Relaxed surfaces of Sc7B8O3 (P-3m1)

Miller indices refer to the conventional cell with roughly a = 3.1 Å, c = 22.0 Å. A slab's termination, or an adsorbate's site, needn't be the most stable one. Unless it was free, the lattice is the bulk crystal's, which may come from another functional.

A (0001) slab (8 B, 3 O and 7 Sc atoms), relaxed in r2SCAN with the first 10 atoms held:
18
Lattice="3.1343 0 0 -1.5671 2.7143 0 0 0 35.3507" pbc="T T F"
B 0 0 12.976
B 0 1.81 13.031
Sc 1.567 0.905 14.781
B 0 0 16.518
B 0 1.81 16.575
Sc 1.567 0.905 18.27
O 0 0 19.61
Sc 0 1.81 20.95
B 1.567 0.905 22.645
B 0 0 22.703
O 1.567 0.905 7.699
Sc 0 0 8.482
O 0 1.81 9.914
Sc 1.567 0.905 11.303
Sc 0 1.81 24.44
B 0 0 26.22
B 1.567 0.905 26.22
Sc 0 1.81 27.936
